Relaxed structures from a DFT study of these cases:
- the reaction OH* + BuSH → SBu* + H2O (BuSH = butanethiol) on amorphous WO3 with 4.1 OH per nm² (a model of tungsten's native oxide)
- the reaction BuSH → SBu* + H* (by S-H scission; BuSH = butanethiol) on amorphous WO3 with 4.1 OH per nm² (a model of tungsten's native oxide)
- butanethiol adsorbed on amorphous WO3 with 4.1 OH per nm² (a model of tungsten's native oxide)

They can include metastable forms and reference structures, such as a clean host or a free molecule. Learned potentials proposed many of the starting structures, and made any amorphous part.

A slab (C4H16O75SW24), relaxed in r2SCAN+rVV10 with the first 41 atoms held:
120
Lattice="13 0 0 -6.5 11.2583 0 0 0 32.5" pbc="T T F"
O 9.265 6.312 6
O 4.03 7.802 6.834
O 5.082 1.396 6.901
O 6.802 7.093 6.996
W 8.525 6.497 7.505
O 9.619 2.319 7.848
W 5.19 7.299 7.954
O -4.59 11.031 8.09
O 8.461 4.839 8.161
O -3.351 7.589 8.39
W 5.209 1.922 8.495
O -0.436 8.037 8.542
O 4.078 3.421 8.591
O 6.772 2.964 8.651
O 0 2.267 8.779
O 4.562 5.848 8.786
O 1.914 5.646 9.039
W 8.707 3.062 9.056
O 5.324 8.605 9.173
O 6.236 0.538 9.312
O -2.498 9.728 9.434
O 3.776 1.086 9.534
O 7.17 6.813 9.628
W -1.751 8.041 9.59
W 3.144 4.679 9.686
W -3.952 10.958 9.659
O -5.116 9.355 10.006
O -2.032 6.262 10.066
O 8.383 1.628 10.191
O 9.856 3.882 10.182
O 2.038 3.284 10.321
W 0.402 2.379 10.408
O 1.269 0.734 10.642
W 6.707 8.163 10.662
O -0.513 4.042 10.75
W 7.045 0.512 11.014
O 11.819 1.503 11.228
O 2.555 7.682 11.188
O 1.342 10.29 11.179
O 3.686 5.254 11.292
O -0.996 8.367 11.286
O 5.691 9.832 11.319
W -1.933 4.933 11.451
O 5.277 7.293 11.64
O 5.371 0.176 11.743
O -3.507 10.405 11.784
O 9.238 5.733 12.03
O 7.75 7.884 12.195
W 5.131 11.235 12.227
O -1.01 6.109 12.443
W 3.579 7.038 12.366
O 7.245 1.656 12.506
O 3.26 1.702 12.623
O 3.481 10.961 12.72
O 10.623 3.738 12.774
W 3.889 0.156 12.943
O 0.642 2.833 12.851
W -0.718 8.157 13.178
W 8.739 6.804 13.363
O -2.718 7.687 13.433
O 0.998 8.658 13.359
O 2.379 5.999 13.47
O 3.585 8.445 13.573
O -1.38 9.695 13.665
O 6.129 11.209 13.678
O 4.66 5.85 14.113
O 7.258 5.869 14.054
O 5.306 0.924 14.254
W 6.792 1.916 14.333
O 8.616 2.904 14.338
O 6.065 3.501 14.325
W 2.406 9.771 14.449
O 1.423 11.233 14.404
W 0.719 3.26 14.531
O -3.728 10.934 14.518
O 9.691 5.459 14.649
O 10.944 1.771 14.661
O 2.601 3.503 14.713
W 10.152 3.71 14.703
O -0.904 4.081 14.771
O -0.583 7.168 14.839
O 8.177 8.226 14.822
H -1.392 6.674 15.04
W 3.096 5.308 15.108
O 3.967 10.466 15.345
H 0.49 5.802 15.42
O 0.431 1.782 15.483
O 1.114 5.05 15.543
W 6.101 5.458 15.476
W -4.669 9.82 15.6
W 11.758 0.507 15.663
O 1.806 8.989 15.858
O 6.713 10.496 16.132
O 7.12 1.799 16.188
O 4.451 4.661 16.191
O 2.892 6.746 16.211
H 2.304 7.552 16.22
O 6.112 6.937 16.304
O 10.162 3.502 16.547
H 7.265 3.495 16.636
O 7.176 4.476 16.616
H -0.91 10.122 16.635
H 6.954 0.959 16.721
H 3.925 0.952 17.004
O -3.73 9.595 17.001
H 10.514 2.751 17.064
O 11.346 1.071 17.226
H 2.059 2.721 17.282
S -0.192 10.54 17.695
H 4.945 2.026 17.943
C 4.24 1.192 18.027
C 2.36 2.871 18.321
H 3.042 3.723 18.351
C -1.575 11.246 18.65
H -2.287 10.439 18.824
H 2.308 0.788 18.876
C 3.028 1.613 18.856
H 1.467 3.127 18.894
H 5.373 0.25 19.611
H 3.339 1.775 19.894

A slab (C4H16O75SW24), relaxed in r2SCAN+rVV10 with the first 41 atoms held:
120
Lattice="13 0 0 -6.5 11.2583 0 0 0 32.5" pbc="T T F"
O 9.265 6.312 6
O 4.03 7.802 6.834
O 5.082 1.396 6.901
O 6.802 7.093 6.996
W 8.525 6.497 7.505
O 9.619 2.319 7.848
W 5.19 7.299 7.954
O -4.59 11.031 8.09
O 8.461 4.839 8.161
O -3.351 7.589 8.39
W 5.209 1.922 8.495
O -0.436 8.037 8.542
O 4.078 3.421 8.591
O 6.772 2.964 8.651
O 0 2.267 8.779
O 4.562 5.848 8.786
O 1.914 5.646 9.039
W 8.707 3.062 9.056
O 5.324 8.605 9.173
O 6.236 0.538 9.312
O -2.498 9.728 9.434
O 3.776 1.086 9.534
O 7.17 6.813 9.628
W -1.751 8.041 9.59
W 3.144 4.679 9.686
W -3.952 10.958 9.659
O -5.116 9.355 10.006
O -2.032 6.262 10.066
O 8.383 1.628 10.191
O 9.856 3.882 10.182
O 2.038 3.284 10.321
W 0.402 2.379 10.408
O 1.269 0.734 10.642
W 6.707 8.163 10.662
O -0.513 4.042 10.75
W 7.045 0.512 11.014
O 11.819 1.503 11.228
O 2.555 7.682 11.188
O 1.342 10.29 11.179
O 3.686 5.254 11.292
O -0.996 8.367 11.286
O 5.679 9.841 11.299
W -1.928 4.94 11.442
O 5.269 7.31 11.642
O 5.393 0.146 11.76
O -3.488 10.377 11.782
O 9.238 5.715 12.026
O 7.753 7.879 12.195
W 5.127 11.237 12.218
O -0.997 6.107 12.426
W 3.57 7.046 12.383
O 7.249 1.681 12.507
O 3.258 1.67 12.582
O 3.466 10.984 12.715
O 0.574 2.709 12.811
O 10.646 3.726 12.766
W 3.886 0.138 12.947
W -0.696 8.181 13.172
O 1.023 8.806 13.29
W 8.765 6.807 13.356
O -2.701 7.691 13.357
O 2.308 6.09 13.513
O 3.594 8.479 13.561
O -1.377 9.681 13.741
O 6.136 11.181 13.659
O 4.617 5.851 14.078
O 7.257 5.893 14.055
O 5.304 0.946 14.227
W 6.799 1.914 14.322
O 7.948 0.068 14.438
O 8.667 2.892 14.375
O 6.101 3.508 14.354
O 2.575 3.581 14.359
W 2.378 9.812 14.38
W 0.732 3.196 14.481
O -3.725 10.938 14.517
O 11.051 1.817 14.631
O 9.709 5.447 14.621
W 10.202 3.711 14.67
O -0.782 4.208 14.701
H -0.683 6.201 14.737
O -0.473 7.154 14.724
O 8.25 8.21 14.846
W 3.02 5.293 15.101
O 3.967 10.516 15.314
W 6.05 5.518 15.428
O 0.516 1.732 15.464
W 11.788 0.491 15.641
W -4.646 9.816 15.612
O 1.81 9.045 15.811
O 1.318 4.632 15.966
O 4.392 4.669 16.143
H 2.194 7.582 16.125
O 6.711 10.463 16.115
O 7.078 1.843 16.221
O 2.745 6.752 16.16
O 6.025 7.005 16.24
O 10.302 3.54 16.529
H 0.709 5.188 16.528
O 7.1 4.561 16.623
H 7.5 1.096 16.661
H 7.189 3.584 16.655
H -1.21 7.901 16.789
H 10.651 2.767 17.02
O -3.729 9.628 17.028
H -0.421 10.208 17.11
O 11.375 1.081 17.197
H -1.726 5.377 17.542
C -1.098 7.695 17.853
S -0.62 5.942 18.062
H 0.952 8.317 18.053
C -0.299 10.059 18.19
H 1.754 10.774 18.172
H -2.059 7.843 18.346
C -0.027 8.583 18.462
H -1.253 10.343 18.645
H 7.06 0.748 18.659
C 0.821 10.947 18.72
H 0.028 8.41 19.542
H 1.029 10.735 19.771

A slab (C4H16O75SW24), relaxed in r2SCAN+rVV10 with the first 41 atoms held:
120
Lattice="13 0 0 -6.5 11.2583 0 0 0 32.5" pbc="T T F"
O 9.265 6.312 6
O 4.03 7.802 6.834
O 5.082 1.396 6.901
O 6.802 7.093 6.996
W 8.525 6.497 7.505
O 9.619 2.319 7.848
W 5.19 7.299 7.954
O -4.59 11.031 8.09
O 8.461 4.839 8.161
O -3.351 7.589 8.39
W 5.209 1.922 8.495
O -0.436 8.037 8.542
O 4.078 3.421 8.591
O 6.772 2.964 8.651
O 0 2.267 8.779
O 4.562 5.848 8.786
O 1.914 5.646 9.039
W 8.707 3.062 9.056
O 5.324 8.605 9.173
O 6.236 0.538 9.312
O -2.498 9.728 9.434
O 3.776 1.086 9.534
O 7.17 6.813 9.628
W -1.751 8.041 9.59
W 3.144 4.679 9.686
W -3.952 10.958 9.659
O -5.116 9.355 10.006
O -2.032 6.262 10.066
O 8.383 1.628 10.191
O 9.856 3.882 10.182
O 2.038 3.284 10.321
W 0.402 2.379 10.408
O 1.269 0.734 10.642
W 6.707 8.163 10.662
O -0.513 4.042 10.75
W 7.045 0.512 11.014
O 11.819 1.503 11.228
O 2.555 7.682 11.188
O 1.342 10.29 11.179
O 3.686 5.254 11.292
O -0.996 8.367 11.286
O 5.696 9.832 11.319
W -1.935 4.932 11.451
O 5.277 7.294 11.64
O 5.373 0.176 11.748
O -3.51 10.408 11.787
O 9.236 5.733 12.03
O 7.749 7.884 12.196
W 5.136 11.235 12.228
O -1.013 6.108 12.443
W 3.579 7.039 12.366
O 7.238 1.668 12.498
O 3.269 1.702 12.632
O 3.486 10.958 12.713
O 10.62 3.738 12.774
W 3.89 0.152 12.946
O 0.641 2.825 12.859
W -0.723 8.154 13.18
W 8.736 6.803 13.364
O -2.722 7.686 13.437
O 0.995 8.649 13.364
O 2.375 5.997 13.465
O 3.578 8.442 13.576
O -1.383 9.695 13.658
O 6.131 11.209 13.682
O 4.655 5.851 14.113
O 7.253 5.868 14.054
O 5.311 0.924 14.272
W 6.795 1.916 14.328
O 8.614 2.9 14.342
O 6.058 3.498 14.32
O 1.424 11.231 14.377
W 0.715 3.258 14.538
W 2.394 9.766 14.452
O -3.731 10.937 14.52
O 10.943 1.77 14.659
O 2.598 3.506 14.719
W 10.151 3.708 14.706
O 9.687 5.456 14.65
O -0.908 4.082 14.77
O -0.588 7.162 14.839
O 8.172 8.227 14.823
H -1.403 6.678 15.046
W 3.088 5.315 15.106
O 3.963 10.462 15.339
H 0.481 5.809 15.404
O 0.426 1.786 15.499
O 1.106 5.057 15.536
W 6.096 5.453 15.475
W -4.673 9.821 15.599
W 11.749 0.502 15.661
O 1.791 9.006 15.871
O 6.712 10.498 16.136
O 7.156 1.799 16.182
O 4.44 4.667 16.194
O 2.882 6.758 16.202
H 2.296 7.567 16.214
O 6.114 6.928 16.309
O 10.163 3.501 16.548
H 7.268 3.478 16.606
O 7.169 4.462 16.609
H 4.178 1.796 16.732
H 6.728 1.113 16.783
O -3.73 9.602 16.999
H 10.503 2.748 17.07
O 11.326 1.06 17.223
H 2.09 3.062 17.234
H -1.749 10.637 17.456
C 4.337 1.722 17.811
S 5.445 0.307 18.14
H 4.922 2.597 18.106
H 2.448 0.795 18.256
C 2.204 2.94 18.316
C 3.021 1.676 18.567
H 0.256 2.04 18.625
H 0.259 3.802 18.747
H 2.767 3.813 18.662
C 0.832 2.9 18.972
H 3.212 1.558 19.637
H 0.919 2.825 20.058

A slab (C4H16O75SW24), relaxed in r2SCAN+rVV10 with the first 41 atoms held:
120
Lattice="13 0 0 -6.5 11.2583 0 0 0 32.5" pbc="T T F"
O 9.265 6.312 6
O 4.03 7.802 6.834
O 5.082 1.396 6.901
O 6.802 7.093 6.996
W 8.525 6.497 7.505
O 9.619 2.319 7.848
W 5.19 7.299 7.954
O -4.59 11.031 8.09
O 8.461 4.839 8.161
O -3.351 7.589 8.39
W 5.209 1.922 8.495
O -0.436 8.037 8.542
O 4.078 3.421 8.591
O 6.772 2.964 8.651
O 0 2.267 8.779
O 4.562 5.848 8.786
O 1.914 5.646 9.039
W 8.707 3.062 9.056
O 5.324 8.605 9.173
O 6.236 0.538 9.312
O -2.498 9.728 9.434
O 3.776 1.086 9.534
O 7.17 6.813 9.628
W -1.751 8.041 9.59
W 3.144 4.679 9.686
W -3.952 10.958 9.659
O -5.116 9.355 10.006
O -2.032 6.262 10.066
O 8.383 1.628 10.191
O 9.856 3.882 10.182
O 2.038 3.284 10.321
W 0.402 2.379 10.408
O 1.269 0.734 10.642
W 6.707 8.163 10.662
O -0.513 4.042 10.75
W 7.045 0.512 11.014
O 11.819 1.503 11.228
O 2.555 7.682 11.188
O 1.342 10.29 11.179
O 3.686 5.254 11.292
O -0.996 8.367 11.286
O 5.695 9.831 11.318
W -1.935 4.931 11.451
O 5.277 7.293 11.639
O 5.373 0.175 11.748
O -3.509 10.407 11.786
O 9.235 5.735 12.03
O 7.748 7.886 12.197
W 5.135 11.234 12.226
O -1.013 6.108 12.442
W 3.58 7.04 12.366
O 7.24 1.666 12.499
O 3.27 1.701 12.629
O 3.485 10.958 12.713
O 10.616 3.737 12.772
W 3.89 0.151 12.945
O 0.643 2.823 12.852
W -0.723 8.154 13.18
W 8.736 6.804 13.364
O -2.721 7.686 13.435
O 0.995 8.649 13.364
O 2.375 5.997 13.463
O 3.58 8.442 13.576
O -1.382 9.694 13.658
O 6.131 11.208 13.68
O 4.654 5.851 14.111
O 7.254 5.869 14.054
O 5.31 0.924 14.272
W 6.794 1.916 14.329
O 8.613 2.899 14.346
O 6.058 3.498 14.317
O 1.423 11.231 14.38
W 0.716 3.257 14.532
W 2.395 9.765 14.452
O -3.731 10.937 14.519
O 9.688 5.456 14.649
O 10.943 1.769 14.655
O 2.599 3.504 14.716
W 10.152 3.708 14.705
O -0.907 4.079 14.764
O -0.587 7.157 14.836
O 8.178 8.226 14.829
H -1.398 6.665 15.037
W 3.088 5.314 15.103
O 3.963 10.461 15.339
H 0.481 5.808 15.395
O 0.428 1.786 15.494
O 1.105 5.056 15.53
W 6.096 5.453 15.474
W -4.672 9.823 15.6
W 11.75 0.501 15.658
O 1.793 9.003 15.871
O 6.711 10.497 16.132
O 7.15 1.801 16.185
O 4.44 4.665 16.191
O 2.881 6.754 16.202
H 2.295 7.563 16.213
O 6.11 6.929 16.307
O 10.169 3.502 16.547
H 7.267 3.48 16.605
O 7.169 4.464 16.609
H 6.71 1.125 16.788
H 4.171 1.849 16.75
O -3.731 9.612 17.003
H 10.509 2.748 17.067
O 11.329 1.062 17.22
H 2.08 3.113 17.246
H -1.79 10.677 17.48
C 4.321 1.766 17.829
H 4.908 2.636 18.136
S 5.419 0.342 18.155
H 2.428 0.839 18.255
C 2.185 2.983 18.327
C 2.999 1.717 18.575
H 0.234 2.085 18.614
H 0.238 3.846 18.749
H 2.747 3.854 18.683
C 0.809 2.942 18.973
H 3.184 1.591 19.646
H 0.886 2.858 20.059

A slab (C4H16O75SW24), relaxed in r2SCAN+rVV10 with the first 41 atoms held:
120
Lattice="13 0 0 -6.5 11.2583 0 0 0 32.5" pbc="T T F"
O 9.265 6.312 6
O 4.03 7.802 6.834
O 5.082 1.396 6.901
O 6.802 7.093 6.996
W 8.525 6.497 7.505
O 9.619 2.319 7.848
W 5.19 7.299 7.954
O -4.59 11.031 8.09
O 8.461 4.839 8.161
O -3.351 7.589 8.39
W 5.209 1.922 8.495
O -0.436 8.037 8.542
O 4.078 3.421 8.591
O 6.772 2.964 8.651
O 0 2.267 8.779
O 4.562 5.848 8.786
O 1.914 5.646 9.039
W 8.707 3.062 9.056
O 5.324 8.605 9.173
O 6.236 0.538 9.312
O -2.498 9.728 9.434
O 3.776 1.086 9.534
O 7.17 6.813 9.628
W -1.751 8.041 9.59
W 3.144 4.679 9.686
W -3.952 10.958 9.659
O -5.116 9.355 10.006
O -2.032 6.262 10.066
O 8.383 1.628 10.191
O 9.856 3.882 10.182
O 2.038 3.284 10.321
W 0.402 2.379 10.408
O 1.269 0.734 10.642
W 6.707 8.163 10.662
O -0.513 4.042 10.75
W 7.045 0.512 11.014
O 11.819 1.503 11.228
O 2.555 7.682 11.188
O 1.342 10.29 11.179
O 3.686 5.254 11.292
O -0.996 8.367 11.286
O 5.686 9.836 11.312
W -1.928 4.942 11.449
O 5.278 7.296 11.643
O 5.379 0.161 11.744
O -3.504 10.405 11.775
O 9.243 5.741 12.029
O 7.758 7.885 12.194
W 5.124 11.234 12.225
O -1.001 6.107 12.447
W 3.579 7.038 12.366
O 7.228 1.672 12.51
O 3.265 1.714 12.588
O 3.47 10.955 12.712
O 0.639 2.811 12.848
O 10.612 3.735 12.763
W 3.878 0.169 12.934
W -0.716 8.161 13.198
O 1.011 8.743 13.298
W 8.741 6.801 13.37
O 2.362 6.003 13.461
O -2.706 7.657 13.467
O 3.578 8.438 13.579
O -1.407 9.679 13.676
O 6.126 11.193 13.672
O 7.229 5.883 14.043
O 4.64 5.829 14.094
O 5.295 0.915 14.229
W 6.791 1.892 14.329
O 8.615 2.853 14.336
O 7.933 0.022 14.437
O 6.068 3.475 14.39
W 2.364 9.767 14.411
W 0.707 3.239 14.53
O -3.755 10.963 14.489
O 10.94 1.746 14.637
O 9.63 5.413 14.638
O 2.589 3.494 14.726
W 10.143 3.69 14.679
O -0.92 4.054 14.766
O -0.466 7.228 14.827
O 8.183 8.234 14.828
W 3.069 5.304 15.098
H 0.459 5.793 15.332
O 3.953 10.446 15.329
O 0.419 1.77 15.491
O 1.081 5.047 15.512
W 6.077 5.476 15.465
H -1.136 7.156 15.572
W -4.679 9.844 15.583
W 11.733 0.479 15.652
O 1.777 9 15.832
O 6.693 10.483 16.131
O 7.086 1.801 16.23
O 4.428 4.685 16.191
O 2.853 6.746 16.197
H 2.253 7.539 16.193
O 6.079 6.964 16.276
O 10.16 3.481 16.541
H 7.559 1.059 16.622
H 7.256 3.536 16.64
O 7.164 4.515 16.622
H 10.535 2.712 17.019
H -4.012 7.063 16.984
O -3.74 9.637 16.984
O 11.301 1.058 17.208
H -1.472 5.41 17.294
S -1.701 6.712 17.539
H 9.239 5.523 17.797
C -3.509 6.581 17.822
H 7.157 7.862 18.468
C -3.901 7.232 19.137
H 7.165 6.284 19.217
H -3.492 8.245 19.179
C 7.584 7.293 19.299
H -3.454 6.674 19.966
C 7.173 7.925 20.621
H 6.088 7.968 20.721
H 7.557 8.945 20.7
H 7.565 7.359 21.468

A slab (C4H16O75SW24), relaxed in r2SCAN+rVV10 with the first 41 atoms held:
120
Lattice="13 0 0 -6.5 11.2583 0 0 0 32.5" pbc="T T F"
O 9.265 6.312 6
O 4.03 7.802 6.834
O 5.082 1.396 6.901
O 6.802 7.093 6.996
W 8.525 6.497 7.505
O 9.619 2.319 7.848
W 5.19 7.299 7.954
O -4.59 11.031 8.09
O 8.461 4.839 8.161
O -3.351 7.589 8.39
W 5.209 1.922 8.495
O -0.436 8.037 8.542
O 4.078 3.421 8.591
O 6.772 2.964 8.651
O 0 2.267 8.779
O 4.562 5.848 8.786
O 1.914 5.646 9.039
W 8.707 3.062 9.056
O 5.324 8.605 9.173
O 6.236 0.538 9.312
O -2.498 9.728 9.434
O 3.776 1.086 9.534
O 7.17 6.813 9.628
W -1.751 8.041 9.59
W 3.144 4.679 9.686
W -3.952 10.958 9.659
O -5.116 9.355 10.006
O -2.032 6.262 10.066
O 8.383 1.628 10.191
O 9.856 3.882 10.182
O 2.038 3.284 10.321
W 0.402 2.379 10.408
O 1.269 0.734 10.642
W 6.707 8.163 10.662
O -0.513 4.042 10.75
W 7.045 0.512 11.014
O 11.819 1.503 11.228
O 2.555 7.682 11.188
O 1.342 10.29 11.179
O 3.686 5.254 11.292
O -0.996 8.367 11.286
O 5.693 9.831 11.321
W -1.935 4.94 11.453
O 5.277 7.289 11.644
O 5.38 0.196 11.746
O -3.49 10.381 11.758
O 9.27 5.769 12.063
O 7.762 7.87 12.176
W 5.133 11.235 12.228
O -0.997 6.113 12.442
W 3.582 7.034 12.363
O 7.252 1.682 12.509
O 3.209 1.629 12.731
O 3.483 10.951 12.721
O 0.652 2.861 12.844
O 10.637 3.744 12.779
W 3.887 0.085 12.968
W -0.685 8.135 13.173
W 8.748 6.846 13.398
O 1.037 8.629 13.355
O 2.401 5.984 13.473
O -2.695 7.705 13.492
O 3.598 8.435 13.583
O -1.3 9.695 13.627
O 6.133 11.217 13.674
O 4.678 5.831 14.128
O 7.273 5.881 14.084
O 5.323 0.913 14.258
W 6.813 1.884 14.319
O 8.633 2.899 14.324
O 6.084 3.466 14.413
W 2.417 9.759 14.443
O 1.445 11.245 14.409
W 0.724 3.269 14.528
O -3.577 10.737 14.526
O 10.953 1.762 14.669
W 10.159 3.71 14.704
O 9.694 5.457 14.665
O 8.12 8.314 14.744
O 2.611 3.491 14.758
O -0.897 4.078 14.786
O -0.54 7.159 14.845
W 3.112 5.305 15.122
H -1.366 6.71 15.082
O 3.966 10.46 15.342
H 0.503 5.821 15.384
O 0.437 1.78 15.467
O 1.122 5.063 15.526
W 6.117 5.464 15.5
W 11.775 0.488 15.662
W -4.632 9.807 15.722
O 1.815 9.002 15.864
O 6.686 10.448 16.138
H 3.031 1.686 16.215
O 7.184 1.781 16.213
O 4.458 4.667 16.221
O 2.903 6.753 16.213
H 2.308 7.552 16.215
O 6.117 6.939 16.329
H 7.787 1.108 16.545
H 7.342 3.519 16.62
O 10.158 3.484 16.552
O 7.209 4.493 16.64
H 4.821 0 17.026
H 10.571 2.755 17.055
O -3.815 9.177 17.076
S 2.589 0.872 17.193
O 11.357 1.06 17.223
C 4.221 0.399 17.848
H 5.155 2.334 17.824
H 6.804 0.506 18.531
H -2.495 10.835 18.532
C 4.92 1.55 18.55
H 7.311 2.933 19.005
C 6.2 1.083 19.24
H 4.248 1.996 19.289
C 7.014 2.242 19.797
H 5.94 0.386 20.044
H 7.918 1.891 20.296
H 6.432 2.813 20.524

A slab (H6O75W24), relaxed in r2SCAN+rVV10 with the first 41 atoms held:
105
Lattice="13 0 0 -6.5 11.2583 0 0 0 32.5" pbc="T T F"
O 9.265 6.312 6
O 4.03 7.802 6.834
O 5.083 1.396 6.901
O 6.802 7.093 6.996
W 8.525 6.497 7.505
O 9.619 2.319 7.848
W 5.19 7.299 7.954
O -4.59 11.031 8.09
O 8.461 4.839 8.161
O -3.351 7.589 8.39
W 5.209 1.922 8.495
O -0.436 8.037 8.541
O 4.078 3.421 8.591
O 6.772 2.964 8.651
O 0 2.267 8.779
O 4.562 5.848 8.786
O 1.914 5.646 9.039
W 8.707 3.062 9.056
O 5.324 8.605 9.173
O 6.236 0.538 9.312
O -2.498 9.727 9.434
O 3.776 1.086 9.534
O 7.17 6.813 9.628
W -1.751 8.041 9.59
W 3.143 4.679 9.686
W -3.952 10.958 9.659
O -5.116 9.355 10.006
O -2.032 6.262 10.066
O 8.383 1.628 10.191
O 9.856 3.882 10.182
O 2.038 3.284 10.321
W 0.402 2.379 10.408
O 1.269 0.734 10.642
W 6.707 8.163 10.662
O -0.513 4.042 10.75
W 7.045 0.512 11.014
O 11.819 1.503 11.228
O 2.555 7.682 11.188
O 1.342 10.29 11.179
O 3.686 5.254 11.291
O -0.996 8.367 11.286
O 5.691 9.833 11.318
W -1.933 4.936 11.453
O 5.275 7.296 11.643
O 5.376 0.181 11.74
O -3.501 10.406 11.774
O 9.242 5.732 12.032
O 7.752 7.879 12.193
W 5.131 11.235 12.227
O -1.005 6.11 12.441
W 3.577 7.037 12.367
O 7.245 1.666 12.514
O 3.256 1.702 12.621
O 3.479 10.958 12.722
O 10.632 3.737 12.775
W 3.881 0.156 12.944
O 0.645 2.832 12.863
W -0.718 8.16 13.179
W 8.74 6.803 13.369
O -2.711 7.678 13.434
O 0.998 8.679 13.369
O 2.381 5.997 13.467
O 3.576 8.442 13.582
O -1.389 9.695 13.65
O 6.134 11.21 13.673
O 4.664 5.835 14.107
O 7.254 5.864 14.05
O 5.31 0.918 14.231
W 6.803 1.89 14.331
O 8.627 2.888 14.335
O 7.946 0.007 14.432
O 6.08 3.473 14.394
W 0.724 3.258 14.543
W 2.407 9.773 14.451
O -3.728 10.93 14.508
O 9.687 5.45 14.647
O 10.956 1.765 14.656
O 2.607 3.504 14.725
W 10.157 3.703 14.7
O -0.9 4.078 14.781
O -0.571 7.169 14.835
O 8.19 8.214 14.825
W 3.1 5.308 15.11
H -1.385 6.689 15.054
O 3.975 10.461 15.339
H 0.494 5.804 15.416
O 0.437 1.783 15.499
O 1.118 5.053 15.546
W 6.103 5.471 15.483
W -4.663 9.815 15.6
W 11.768 0.502 15.664
O 1.811 9.016 15.873
O 6.714 10.489 16.126
O 7.117 1.791 16.225
O 4.453 4.682 16.205
O 2.893 6.761 16.194
H 2.292 7.552 16.223
O 6.106 6.961 16.287
O 10.159 3.491 16.546
H 7.558 1.034 16.622
O 7.196 4.515 16.628
H 7.303 3.539 16.657
O -3.735 9.596 17.001
H 10.554 2.765 17.068
O 11.337 1.065 17.222

A slab (C4H14O74SW24), relaxed in r2SCAN+rVV10 with the first 41 atoms held:
117
Lattice="13 0 0 -6.5 11.2583 0 0 0 32.5" pbc="T T F"
O 9.265 6.312 6
O 4.03 7.802 6.834
O 5.083 1.396 6.901
O 6.802 7.093 6.996
W 8.525 6.497 7.505
O 9.619 2.319 7.848
W 5.19 7.299 7.954
O -4.59 11.031 8.09
O 8.461 4.839 8.161
O -3.351 7.589 8.39
W 5.209 1.922 8.495
O -0.436 8.037 8.541
O 4.078 3.421 8.591
O 6.772 2.964 8.651
O 0 2.267 8.779
O 4.562 5.848 8.786
O 1.914 5.646 9.039
W 8.707 3.062 9.056
O 5.324 8.605 9.173
O 6.236 0.538 9.312
O -2.498 9.727 9.434
O 3.776 1.086 9.534
O 7.17 6.813 9.628
W -1.751 8.041 9.59
W 3.143 4.679 9.686
W -3.952 10.958 9.659
O -5.116 9.355 10.006
O -2.032 6.262 10.066
O 8.383 1.628 10.191
O 9.856 3.882 10.182
O 2.038 3.284 10.321
W 0.402 2.379 10.408
O 1.269 0.734 10.642
W 6.707 8.163 10.662
O -0.513 4.042 10.75
W 7.045 0.512 11.014
O 11.819 1.503 11.228
O 2.555 7.682 11.188
O 1.342 10.29 11.179
O 3.686 5.254 11.291
O -0.996 8.367 11.286
O 5.712 9.834 11.311
W -1.941 4.929 11.448
O 5.277 7.298 11.64
O 5.387 0.176 11.769
O -3.501 10.408 11.791
O 9.234 5.736 12.022
O 7.756 7.888 12.19
W 5.154 11.233 12.225
O -1.019 6.101 12.445
W 3.576 7.033 12.365
O 7.22 1.738 12.473
O 3.279 1.689 12.661
O 3.505 10.944 12.691
O 0.657 2.821 12.846
O 10.589 3.731 12.766
W 3.892 0.133 12.966
W -0.725 8.14 13.182
O 0.995 8.613 13.349
O 2.349 5.997 13.449
W 8.729 6.798 13.36
O -2.724 7.675 13.45
O 3.579 8.433 13.578
O -1.372 9.688 13.66
O 6.142 11.201 13.685
O 7.231 5.873 14.029
O 4.631 5.839 14.079
O 1.413 11.214 14.234
O 5.319 0.926 14.295
W 6.797 1.916 14.305
O 8.614 2.846 14.41
O 6.053 3.489 14.435
W 2.387 9.767 14.42
W 0.723 3.257 14.527
O -3.715 10.916 14.537
O 10.956 1.769 14.645
O 9.661 5.43 14.638
O 2.601 3.517 14.73
W 10.161 3.695 14.705
O -0.907 4.081 14.738
O -0.586 7.156 14.846
O 8.165 8.218 14.813
W 3.063 5.338 15.099
H -1.412 6.703 15.077
O 3.939 10.479 15.33
H 0.462 5.794 15.423
O 0.431 1.787 15.482
W 6.071 5.524 15.47
O 1.093 5.047 15.552
W -4.682 9.804 15.606
W 11.747 0.494 15.656
O 1.738 9.067 15.851
O 2.831 6.814 16.142
O 6.701 10.491 16.133
O 4.421 4.76 16.214
O 6.051 7.045 16.218
H 2.228 7.608 16.177
H 4.346 2.155 16.515
O 10.204 3.517 16.549
S 7.362 1.556 16.619
O 7.172 4.632 16.646
H 7.293 3.642 16.722
H 5.535 0.014 16.868
O -3.763 9.552 17.011
H 10.528 2.757 17.073
O 11.34 1.072 17.214
C 5.84 0.906 17.418
H 2.032 2.618 17.439
C 4.724 1.928 17.518
H 5.12 2.867 17.917
H 3.21 0.485 18.045
H 6.181 0.593 18.408
C 3.577 1.451 18.403
C 2.439 2.463 18.441
H 2.784 3.43 18.814
H 1.621 2.126 19.079
H 3.951 1.276 19.418
